Relaxed structures from a DFT study of Al(CH3CH(CH2)CH3)F2 adsorbed on Al/Ni-terminated NiAl(110)

They can include metastable forms and reference structures, such as a clean host or a free molecule. Learned potentials proposed many of the starting structures, and made any amorphous part.

A slab (Al33C4F2H9Ni32), relaxed in rev-vdW-DF2 with the first 32 atoms held:
80
Lattice="9.9787 0 0 -3.3262 9.408 0 0 0 25" pbc="T T F"
Ni 0 0 6
Al 2.495 0 6
Ni 4.989 0 6
Al 7.484 0 6
Al -0.832 2.352 6
Ni 1.663 2.352 6
Al 4.158 2.352 6
Ni 6.652 2.352 6
Ni -1.663 4.704 6
Al 0.832 4.704 6
Ni 3.326 4.704 6
Al 5.821 4.704 6
Al -2.495 7.056 6
Ni 0 7.056 6
Al 2.495 7.056 6
Ni 4.989 7.056 6
Al 0.832 1.176 8.037
Ni 3.326 1.176 8.037
Al 5.821 1.176 8.037
Ni 8.316 1.176 8.037
Ni 0 3.528 8.037
Al 2.495 3.528 8.037
Ni 4.989 3.528 8.037
Al 7.484 3.528 8.037
Al -0.832 5.88 8.037
Ni 1.663 5.88 8.037
Al 4.158 5.88 8.037
Ni 6.653 5.88 8.037
Ni -1.663 8.232 8.037
Al 0.832 8.232 8.037
Ni 3.326 8.232 8.037
Al 5.821 8.232 8.037
Al 2.489 -0.001 10.046
Ni 4.987 0.009 10.025
Al 7.487 0.01 10.046
Al 9.138 2.345 10.045
Al 4.149 2.356 10.049
Ni 6.648 2.354 10.021
Al 0.822 4.69 10.046
Ni 8.307 4.702 10.024
Ni 0.011 7.05 10.028
Al -2.494 7.061 10.043
Al 2.506 7.07 10.041
Ni -3.326 9.407 10.024
Ni 1.663 2.364 10.06
Ni 3.314 4.713 10.111
Al 5.816 4.709 10.053
Ni 4.979 7.052 10.06
Ni 4.981 3.527 11.944
Ni 1.628 5.913 11.942
Ni 3.317 1.164 11.961
Ni 8.302 1.185 11.978
Ni -0.039 3.507 11.953
Ni 6.668 5.897 11.96
Ni -1.667 8.231 11.967
Ni 3.328 8.272 11.954
Al -0.83 5.879 12.148
Al 0.827 8.233 12.15
Al 0.817 1.164 12.157
Al 5.807 1.192 12.163
Al 7.463 3.536 12.163
Al 5.825 8.252 12.157
Al 2.477 3.489 12.315
Al 4.196 5.906 12.304
F 2.339 3.797 14.207
Al 2.09 5.605 14.241
F 3.888 5.93 14.193
H 0.338 7.998 14.733
H 2.788 8.431 15.092
C 0.787 7.791 15.733
H 5.116 0.323 15.78
C 1.134 6.293 15.807
H 0.208 5.694 15.894
C 2.037 8.662 15.867
H -1.192 7.597 16.634
H 1.718 6.09 16.724
H -0.536 9.253 16.674
C -0.273 8.188 16.764
H 2.514 8.502 16.848
H 0.1 8.014 17.787

A slab (Al33C4F2H9Ni32), relaxed in rev-vdW-DF2 with the first 32 atoms held:
80
Lattice="9.9787 0 0 -3.3262 9.408 0 0 0 25" pbc="T T F"
Ni 0 0 6
Al 2.495 0 6
Ni 4.989 0 6
Al 7.484 0 6
Al -0.832 2.352 6
Ni 1.663 2.352 6
Al 4.158 2.352 6
Ni 6.652 2.352 6
Ni -1.663 4.704 6
Al 0.832 4.704 6
Ni 3.326 4.704 6
Al 5.821 4.704 6
Al -2.495 7.056 6
Ni 0 7.056 6
Al 2.495 7.056 6
Ni 4.989 7.056 6
Al 0.832 1.176 8.037
Ni 3.326 1.176 8.037
Al 5.821 1.176 8.037
Ni 8.316 1.176 8.037
Ni 0 3.528 8.037
Al 2.495 3.528 8.037
Ni 4.989 3.528 8.037
Al 7.484 3.528 8.037
Al -0.832 5.88 8.037
Ni 1.663 5.88 8.037
Al 4.158 5.88 8.037
Ni 6.653 5.88 8.037
Ni -1.663 8.232 8.037
Al 0.832 8.232 8.037
Ni 3.326 8.232 8.037
Al 5.821 8.232 8.037
Al 2.486 0.003 10.049
Ni 4.985 0.002 10.021
Al 9.138 2.338 10.046
Ni 6.644 2.35 10.024
Ni -1.652 4.698 10.028
Al 0.843 4.718 10.041
Al 5.822 4.708 10.043
Ni -0.002 7.065 10.025
Al 2.497 7.066 10.046
Ni 4.99 7.055 10.024
Al 7.479 7.055 10.046
Al 4.149 9.401 10.045
Ni -0.001 0.012 10.06
Ni 1.651 2.36 10.111
Al 4.152 2.357 10.053
Ni 3.316 4.7 10.06
Ni 3.318 1.174 11.944
Ni -0.035 3.562 11.942
Ni 8.276 1.155 11.953
Ni 5.005 3.545 11.96
Ni 1.665 5.919 11.954
Ni 6.649 5.879 11.967
Ni -1.672 8.22 11.962
Ni 3.313 8.241 11.978
Al 7.486 3.527 12.148
Al 5.8 1.184 12.162
Al -0.836 5.881 12.151
Al 4.162 5.9 12.156
Al 0.818 8.248 12.163
Al 5.806 8.22 12.158
Al 0.813 1.137 12.316
Al 2.534 3.554 12.303
F 0.673 1.447 14.209
Al 0.429 3.256 14.24
F 2.228 3.576 14.192
H -1.28 5.68 14.733
H 1.177 6.065 15.089
C -0.836 5.462 15.732
C -0.52 3.958 15.805
H 0.206 7.382 15.785
H 8.52 3.378 15.888
C 0.432 6.307 15.867
H 7.16 5.309 16.632
H 0.057 3.741 16.724
H -2.129 6.951 16.673
C -1.888 5.88 16.763
H 0.908 6.133 16.846
H -1.519 5.698 17.785

A slab (Al33C4F2H9Ni32), relaxed in rev-vdW-DF2 with the first 32 atoms held:
80
Lattice="9.9787 0 0 -3.3262 9.408 0 0 0 25" pbc="T T F"
Ni 0 0 6
Al 2.495 0 6
Ni 4.989 0 6
Al 7.484 0 6
Al -0.832 2.352 6
Ni 1.663 2.352 6
Al 4.158 2.352 6
Ni 6.652 2.352 6
Ni -1.663 4.704 6
Al 0.832 4.704 6
Ni 3.326 4.704 6
Al 5.821 4.704 6
Al -2.495 7.056 6
Ni 0 7.056 6
Al 2.495 7.056 6
Ni 4.989 7.056 6
Al 0.832 1.176 8.037
Ni 3.326 1.176 8.037
Al 5.821 1.176 8.037
Ni 8.316 1.176 8.037
Ni 0 3.528 8.037
Al 2.495 3.528 8.037
Ni 4.989 3.528 8.037
Al 7.484 3.528 8.037
Al -0.832 5.88 8.037
Ni 1.663 5.88 8.037
Al 4.158 5.88 8.037
Ni 6.653 5.88 8.037
Ni -1.663 8.232 8.037
Al 0.832 8.232 8.037
Ni 3.326 8.232 8.037
Al 5.821 8.232 8.037
Al 7.483 0.006 10.041
Ni 1.662 2.36 10.023
Al 4.161 2.363 10.045
Ni 6.654 2.352 10.023
Al 9.143 2.352 10.041
Ni 3.322 4.706 10.02
Al 5.811 4.697 10.044
Al 7.476 7.045 10.05
Al 2.488 7.062 10.049
Ni 4.98 7.053 10.02
Ni -3.316 9.404 10.03
Al 2.503 0.012 10.051
Ni -1.664 4.717 10.061
Al 0.823 4.707 10.05
Ni -0.015 7.066 10.12
Ni 1.65 9.405 10.061
Ni 1.659 5.882 11.94
Ni 3.333 1.223 11.955
Ni 8.315 1.179 11.962
Ni -0.013 3.509 11.959
Ni 4.976 3.539 11.978
Ni 6.609 5.858 11.954
Ni 3.339 8.249 11.955
Ni -1.713 8.268 11.964
Al 5.816 8.23 12.136
Al 0.832 1.181 12.154
Al 5.828 1.196 12.155
Al 2.479 3.546 12.164
Al 7.467 3.516 12.157
Al 4.134 5.889 12.163
Al -0.849 5.839 12.303
Al 0.866 8.261 12.301
F -0.964 6.122 14.174
F 0.565 8.276 14.172
Al -1.24 7.938 14.272
H 5.786 9.276 14.785
H 6.156 6.7 15.08
C 5.789 9.343 15.888
H 9.456 0.949 16.149
C -1.824 8.45 16.077
C 6.173 6.867 16.173
H 4.744 9.234 16.22
H 1.827 0.085 16.252
H 5.146 6.718 16.541
C 6.688 8.271 16.503
H 6.812 6.086 16.614
H -1.17 7.824 16.717
H 6.635 8.392 17.602

A slab (Al33C4F2H9Ni32), relaxed in rev-vdW-DF2 with the first 32 atoms held:
80
Lattice="9.9787 0 0 -3.3262 9.408 0 0 0 25" pbc="T T F"
Ni 0 0 6
Al 2.495 0 6
Ni 4.989 0 6
Al 7.484 0 6
Al -0.832 2.352 6
Ni 1.663 2.352 6
Al 4.158 2.352 6
Ni 6.652 2.352 6
Ni -1.663 4.704 6
Al 0.832 4.704 6
Ni 3.326 4.704 6
Al 5.821 4.704 6
Al -2.495 7.056 6
Ni 0 7.056 6
Al 2.495 7.056 6
Ni 4.989 7.056 6
Al 0.832 1.176 8.037
Ni 3.326 1.176 8.037
Al 5.821 1.176 8.037
Ni 8.316 1.176 8.037
Ni 0 3.528 8.037
Al 2.495 3.528 8.037
Ni 4.989 3.528 8.037
Al 7.484 3.528 8.037
Al -0.832 5.88 8.037
Ni 1.663 5.88 8.037
Al 4.158 5.88 8.037
Ni 6.653 5.88 8.037
Ni -1.663 8.232 8.037
Al 0.832 8.232 8.037
Ni 3.326 8.232 8.037
Al 5.821 8.232 8.037
Ni 4.981 -0.001 10.024
Ni 6.663 2.347 10.027
Al -0.823 2.365 10.047
Al 4.158 2.358 10.043
Ni -1.666 4.712 10.024
Al 0.834 4.715 10.045
Ni 3.328 4.704 10.025
Al 5.816 4.703 10.044
Al 2.485 7.05 10.044
Ni -0.005 7.058 10.02
Al 4.149 9.396 10.047
Al 2.489 0.006 10.05
Ni 9.966 0.009 10.114
Ni 1.651 2.348 10.061
Ni 4.989 7.068 10.059
Al 7.476 7.059 10.05
Ni -1.669 8.234 11.941
Ni 3.339 1.194 11.958
Ni 8.27 1.208 11.953
Ni 4.986 3.531 11.968
Ni 0.004 3.572 11.954
Ni 1.65 5.891 11.978
Ni 6.64 5.864 11.961
Ni 3.283 8.213 11.952
Al 5.818 1.181 12.146
Al 2.499 3.549 12.156
Al 7.481 3.53 12.154
Al -0.847 5.897 12.164
Al 4.141 5.87 12.157
Al 0.807 8.241 12.16
Al 0.865 1.205 12.303
Al 5.803 8.194 12.303
F 0.556 1.226 14.182
F 5.68 8.485 14.187
Al 8.735 0.887 14.261
H 2.791 8.996 15.061
H 5.269 1.113 15.43
H 7.439 2.529 15.64
C 5.792 0.254 15.881
C 7.951 1.59 15.923
H 4.763 8.231 16.549
H 1.732 9.1 16.481
H 8.802 1.896 16.56
C 6.986 0.699 16.727
C 4.376 8.899 17.335
H 6.59 1.305 17.565
H 3.691 8.31 17.963
H 5.225 9.212 17.962

A slab (Al33C4F2H9Ni32), relaxed in rev-vdW-DF2 with the first 32 atoms held:
80
Lattice="9.9787 0 0 -3.3262 9.408 0 0 0 25" pbc="T T F"
Ni 0 0 6
Al 2.495 0 6
Ni 4.989 0 6
Al 7.484 0 6
Al -0.832 2.352 6
Ni 1.663 2.352 6
Al 4.158 2.352 6
Ni 6.652 2.352 6
Ni -1.663 4.704 6
Al 0.832 4.704 6
Ni 3.326 4.704 6
Al 5.821 4.704 6
Al -2.495 7.056 6
Ni 0 7.056 6
Al 2.495 7.056 6
Ni 4.989 7.056 6
Al 0.832 1.176 8.037
Ni 3.326 1.176 8.037
Al 5.821 1.176 8.037
Ni 8.316 1.176 8.037
Ni 0 3.528 8.037
Al 2.495 3.528 8.037
Ni 4.989 3.528 8.037
Al 7.484 3.528 8.037
Al -0.832 5.88 8.037
Ni 1.663 5.88 8.037
Al 4.158 5.88 8.037
Ni 6.653 5.88 8.037
Ni -1.663 8.232 8.037
Al 0.832 8.232 8.037
Ni 3.326 8.232 8.037
Al 5.821 8.232 8.037
Al 2.495 0.004 10.044
Al 7.493 0.011 10.048
Ni 1.665 2.35 10.025
Al 4.153 2.349 10.042
Al -0.828 2.363 10.044
Ni 6.651 2.359 10.023
Al 0.823 4.697 10.045
Ni 8.313 4.707 10.02
Al 2.487 7.043 10.048
Ni -0.007 7.056 10.025
Ni 1.673 9.399 10.028
Ni 3.326 4.716 10.061
Al 5.814 4.707 10.05
Ni 4.978 7.064 10.114
Al 7.48 7.063 10.05
Ni 6.642 9.404 10.059
Ni 6.65 5.884 11.94
Ni 3.324 1.177 11.967
Ni 8.321 1.222 11.952
Ni -0.014 3.536 11.978
Ni 4.978 3.508 11.957
Ni 1.624 5.861 11.954
Ni -1.65 8.248 11.961
Ni 3.282 8.263 11.957
Al 5.817 1.176 12.146
Al 0.836 1.195 12.157
Al 2.478 3.516 12.156
Al 7.469 3.547 12.16
Al -0.851 5.888 12.163
Al 0.83 8.233 12.156
Al 4.144 5.837 12.3
Al 5.853 8.261 12.301
F 4.027 6.115 14.178
F 5.544 8.275 14.185
Al 3.747 7.926 14.265
H 7.219 1.466 15.012
H 5.49 1.615 15.428
H 1.772 8.469 15.707
C 6.502 1.503 15.852
C 2.849 8.394 15.951
H 6.727 2.414 16.429
H 8.776 0.016 16.458
H 2.945 7.504 16.601
C 6.619 0.246 16.717
C 8.039 0.102 17.272
H 5.937 0.372 17.58
H 8.314 0.977 17.88
H 4.805 8.615 17.906
